Relaxed crystal structures

Ca24Ru5WO36 (P-1), relaxed in r2SCAN:
{"group": "P-1", "cell": {"a": 9.327, "b": 9.338, "c": 11.123, "alpha": 90.02, "beta": 90.1, "gamma": 119.6}, "sites": [["Ca", "2i", 0.0004, 0.9992, 0.7612], ["Ca", "2i", 0.0051, 0.639, 0.7544], ["Ca", "2i", 0.0254, 0.6934, 0.0828], ["Ca", "2i", 0.0291, 0.3452, 0.5869], ["Ca", "2i", 0.3069, 0.335, 0.0827], ["Ca", "2i", 0.3187, 0.9713, 0.5866], ["Ca", "2i", 0.3328, 0.0285, 0.9177], ["Ca", "2i", 0.3334, 0.6658, 0.4176], ["Ca", "2i", 0.333, 0.6675, 0.9178], ["Ca", "2i", 0.3476, 0.3161, 0.4133], ["Ca", "2i", 0.3583, 0.3637, 0.7545], ["Ca", "2i", 0.3636, 0.0026, 0.2455], ["Ru", "1a", 0, 0, 0], ["Ru", "2i", 0.3332, 0.6666, 0.1682], ["Ru", "2i", 0.3333, 0.6669, 0.6676], ["W", "1b", 0, 0, 0.5], ["O", "2i", 0.0295, 0.1802, 0.3993], ["O", "2i", 0.0327, 0.8381, 0.8965], ["O", "2i", 0.1421, 0.5112, 0.065], ["O", "2i", 0.1415, 0.6402, 0.5626], ["O", "2i", 0.1502, 0.9695, 0.3991], ["O", "2i", 0.1619, 0.1935, 0.8947], ["O", "2i", 0.1676, 0.4779, 0.7726], ["O", "2i", 0.1785, 0.7076, 0.2718], ["O", "2i", 0.1797, 0.1494, 0.6013], ["O", "2i", 0.1944, 0.0356, 0.1044], ["O", "2i", 0.2922, 0.471, 0.2719], ["O", "2i", 0.3091, 0.8327, 0.7715], ["O", "2i", 0.3575, 0.4986, 0.563], ["O", "2i", 0.3693, 0.8592, 0.0649], ["O", "2i", 0.473, 0.1798, 0.7282], ["O", "2i", 0.4778, 0.3076, 0.2283], ["O", "2i", 0.4898, 0.6305, 0.065], ["O", "2i", 0.4987, 0.142, 0.4383]]}

Ca24FeRu5O36 (P-3), relaxed in r2SCAN:
{"group": "P-3", "cell": {"a": 9.332, "c": 11.097}, "sites": [["Ca", "2c", 0, 0, 0.2501], ["Ca", "2d", "1/3", "2/3", 0.0844], ["Ca", "2d", "1/3", "2/3", 0.5843], ["Ca", "6g", 0.0003, 0.3593, 0.248], ["Ca", "6g", 0.0256, 0.3255, 0.9178], ["Ca", "6g", 0.0258, 0.6932, 0.4167], ["Fe", "1a", 0, 0, 0], ["Ru", "1b", 0, 0, 0.5], ["Ru", "2d", "1/3", "2/3", 0.3344], ["Ru", "2d", "1/3", "2/3", 0.8347], ["O", "6g", 0.0297, 0.1914, 0.1063], ["O", "6g", 0.0333, 0.8412, 0.6023], ["O", "6g", 0.1435, 0.6326, 0.9371], ["O", "6g", 0.1436, 0.5078, 0.4374], ["O", "6g", 0.1735, 0.6956, 0.232], ["O", "6g", 0.1762, 0.4764, 0.7312]]}

Ca24RhRu5O36 (P-3), relaxed in r2SCAN:
{"group": "P-3", "cell": {"a": 9.331, "c": 11.091}, "sites": [["Ca", "2c", 0, 0, 0.2488], ["Ca", "2d", "1/3", "2/3", 0.0842], ["Ca", "2d", "1/3", "2/3", 0.584], ["Ca", "6g", 0, 0.3598, 0.2487], ["Ca", "6g", 0.0258, 0.3253, 0.9178], ["Ca", "6g", 0.0259, 0.6936, 0.4165], ["Rh", "1a", 0, 0, 0], ["Ru", "1b", 0, 0, 0.5], ["Ru", "2d", "1/3", "2/3", 0.3342], ["Ru", "2d", "1/3", "2/3", 0.8346], ["O", "6g", 0.0302, 0.1938, 0.1068], ["O", "6g", 0.0326, 0.841, 0.6024], ["O", "6g", 0.1432, 0.5079, 0.4372], ["O", "6g", 0.1432, 0.6318, 0.9368], ["O", "6g", 0.1738, 0.6962, 0.2319], ["O", "6g", 0.176, 0.4763, 0.7309]]}

Ca24Ru5ReO36 (P-3), relaxed in r2SCAN:
{"group": "P-3", "cell": {"a": 9.354, "c": 11.087}, "sites": [["Ca", "2c", 0, 0, 0.2447], ["Ca", "2d", "1/3", "2/3", 0.0833], ["Ca", "2d", "1/3", "2/3", 0.5831], ["Ca", "6g", 0.0008, 0.3601, 0.2499], ["Ca", "6g", 0.0263, 0.3348, 0.9169], ["Ca", "6g", 0.0265, 0.691, 0.4153], ["Ru", "1a", 0, 0, 0], ["Ru", "2d", "1/3", "2/3", 0.3334], ["Ru", "2d", "1/3", "2/3", 0.8329], ["Re", "1b", 0, 0, 0.5], ["O", "6g", 0.0293, 0.8413, 0.6048], ["O", "6g", 0.0338, 0.1922, 0.1021], ["O", "6g", 0.1417, 0.5072, 0.4366], ["O", "6g", 0.1419, 0.6338, 0.9361], ["O", "6g", 0.1736, 0.6979, 0.23], ["O", "6g", 0.175, 0.4749, 0.7299]]}

Ca24MnRu5O36 (P-3), relaxed in r2SCAN:
{"group": "P-3", "cell": {"a": 9.323, "c": 11.057}, "sites": [["Ca", "2c", 0, 0, 0.2518], ["Ca", "2d", "1/3", "2/3", 0.0825], ["Ca", "2d", "1/3", "2/3", 0.5829], ["Ca", "6g", 0.0017, 0.3598, 0.7511], ["Ca", "6g", 0.026, 0.6979, 0.917], ["Ca", "6g", 0.0268, 0.334, 0.4165], ["Mn", "1a", 0, 0, 0], ["Ru", "1b", 0, 0, 0.5], ["Ru", "2d", "1/3", "2/3", 0.3321], ["Ru", "2d", "1/3", "2/3", 0.8334], ["O", "6g", 0.0236, 0.8443, 0.1005], ["O", "6g", 0.033, 0.1921, 0.6026], ["O", "6g", 0.1412, 0.6323, 0.4353], ["O", "6g", 0.1417, 0.5068, 0.9361], ["O", "6g", 0.1733, 0.6978, 0.73], ["O", "6g", 0.177, 0.4723, 0.2292]]}

Ca24Ru5VO36 (P-3), relaxed in r2SCAN:
{"group": "P-3", "cell": {"a": 9.342, "c": 11.046}, "sites": [["Ca", "2c", 0, 0, 0.2491], ["Ca", "2d", "1/3", "2/3", 0.0832], ["Ca", "2d", "1/3", "2/3", 0.583], ["Ca", "6g", 0.0005, 0.3587, 0.2511], ["Ca", "6g", 0.0262, 0.3338, 0.9167], ["Ca", "6g", 0.0258, 0.6948, 0.4168], ["Ru", "1a", 0, 0, 0], ["Ru", "2d", "1/3", "2/3", 0.3333], ["Ru", "2d", "1/3", "2/3", 0.8327], ["V", "1b", 0, 0, 0.5], ["O", "6g", 0.028, 0.8439, 0.6008], ["O", "6g", 0.033, 0.1918, 0.1028], ["O", "6g", 0.1419, 0.5073, 0.4363], ["O", "6g", 0.1416, 0.6332, 0.9358], ["O", "6g", 0.1743, 0.6991, 0.2304], ["O", "6g", 0.1757, 0.4738, 0.7297]]}

Ca24CrRu5O36 (P-3), relaxed in r2SCAN:
{"group": "P-3", "cell": {"a": 9.322, "c": 11.088}, "sites": [["Ca", "2c", 0, 0, 0.2501], ["Ca", "2d", "1/3", "2/3", 0.0841], ["Ca", "2d", "1/3", "2/3", 0.5839], ["Ca", "6g", 0.0003, 0.3585, 0.7526], ["Ca", "6g", 0.0254, 0.701, 0.9176], ["Ca", "6g", 0.026, 0.3327, 0.4166], ["Cr", "1a", 0, 0, 0], ["Ru", "1b", 0, 0, 0.5], ["Ru", "2d", "1/3", "2/3", 0.3338], ["Ru", "2d", "1/3", "2/3", 0.8346], ["O", "6g", 0.0259, 0.839, 0.1043], ["O", "6g", 0.0328, 0.1922, 0.6023], ["O", "6g", 0.1432, 0.5108, 0.9369], ["O", "6g", 0.143, 0.6343, 0.4367], ["O", "6g", 0.1748, 0.4763, 0.2312], ["O", "6g", 0.1755, 0.699, 0.7308]]}

Ca24Ru5VO36 (P-3), relaxed in HSE06:
{"group": "P-3", "cell": {"a": 9.352, "c": 11.042}, "sites": [["Ca", "2c", 0, 0, 0.249], ["Ca", "2d", "1/3", "2/3", 0.0832], ["Ca", "2d", "1/3", "2/3", 0.583], ["Ca", "6g", 0.0006, 0.3579, 0.2511], ["Ca", "6g", 0.0252, 0.3339, 0.9167], ["Ca", "6g", 0.0248, 0.6938, 0.4168], ["Ru", "1a", 0, 0, 0], ["Ru", "2d", "1/3", "2/3", 0.3334], ["Ru", "2d", "1/3", "2/3", 0.8327], ["V", "1b", 0, 0, 0.5], ["O", "6g", 0.028, 0.845, 0.6005], ["O", "6g", 0.0335, 0.1906, 0.1025], ["O", "6g", 0.1431, 0.5089, 0.4359], ["O", "6g", 0.1429, 0.6327, 0.9354], ["O", "6g", 0.1757, 0.6992, 0.2307], ["O", "6g", 0.1775, 0.4749, 0.7301]]}
